Relaxed point defects in ScW4N6 (P-31m)

Each is one defect in a periodic cell, named by the atoms that it adds and removes. Nearby atoms may have rearranged, and its site needn't be the most stable one. Unless it was free, the lattice is the bulk crystal's, which may come from another functional.

One N vacancy (N47Sc8W32, net moment 1.2 μB), relaxed in r2SCAN:
87
Lattice="-9.9484 0 0 4.9742 -8.6156 0 0 0 10.9403" pbc="T T T"
Sc 2.49 -7.182 0.008
Sc -4.961 -5.755 -0.001
Sc -0.009 -5.751 0.003
Sc -4.983 -2.864 0.003
Sc 0.013 -2.86 -0.001
Sc -2.484 -1.433 0.008
Sc -2.491 -7.199 0.056
Sc -7.465 -1.416 0.056
N 0.856 -7.178 1.411
N -6.605 -5.781 1.411
N -1.66 -5.756 1.411
N -4.167 -4.308 1.405
N 0.808 -4.308 1.405
N -6.634 -2.859 1.411
N -1.631 -2.835 1.411
N -4.118 -1.437 1.411
N -1.66 0 1.44
N -4.121 -7.163 1.469
N -9.095 -1.452 1.469
N -6.69 0 1.531
W -5.768 -7.204 2.732
W -0.841 -7.17 2.747
W -3.297 -5.707 2.716
W 1.669 -5.721 2.677
W -5.83 -4.31 2.677
W -0.856 -4.306 2.677
W -3.305 -2.895 2.677
W 1.677 -2.908 2.716
W -5.816 -1.446 2.747
W -0.794 -1.411 2.732
W -3.35 0 2.703
W -8.297 0 2.88
N 0.878 -7.127 3.985
N 3.317 -5.76 3.981
N -1.628 -5.735 4.005
N -4.204 -4.308 4
N 0.77 -4.308 4
N -6.602 -2.881 4.005
N -1.657 -2.856 3.981
N -4.096 -1.488 3.985
N -1.702 0 4.013
N -4.092 -7.079 4.116
N 0.882 -1.536 4.116
W -2.244 -7.277 5.336
W -7.218 -1.338 5.336
W 2.494 -7.146 5.471
W 0.034 -5.801 5.452
W -5.146 -5.642 5.473
W -0.172 -2.973 5.473
W -4.94 -2.815 5.452
W -2.48 -1.469 5.471
N -0.858 -7.152 6.935
N 4.113 -7.131 6.929
N -3.369 -5.817 6.864
N 1.612 -5.774 6.946
N -5.801 -4.311 6.937
N -0.827 -4.305 6.937
N -3.362 -2.841 6.946
N 1.605 -2.799 6.864
N -5.832 -1.464 6.935
N -0.861 -1.484 6.929
N -8.188 0 6.871
N -3.28 0 6.93
W -4.15 -7.211 8.197
W 0.807 -7.204 8.245
W -1.696 -5.727 8.218
W -4.13 -4.321 8.226
W 0.844 -4.295 8.226
W -6.67 -2.889 8.218
W -9.124 -1.405 8.197
W -4.167 -1.411 8.245
W -6.609 0 8.244
W -1.636 0 8.233
W 3.29 -5.72 8.253
W -1.684 -2.895 8.253
N -0.856 -7.155 9.523
N 4.135 -7.164 9.511
N -3.335 -5.785 9.5
N 1.638 -5.76 9.525
N -5.789 -4.311 9.521
N -0.815 -4.304 9.521
N -3.336 -2.856 9.525
N -8.309 -2.831 9.5
N -5.83 -1.461 9.523
N -0.839 -1.452 9.511
N -8.266 0 9.499
N -3.297 0 9.524
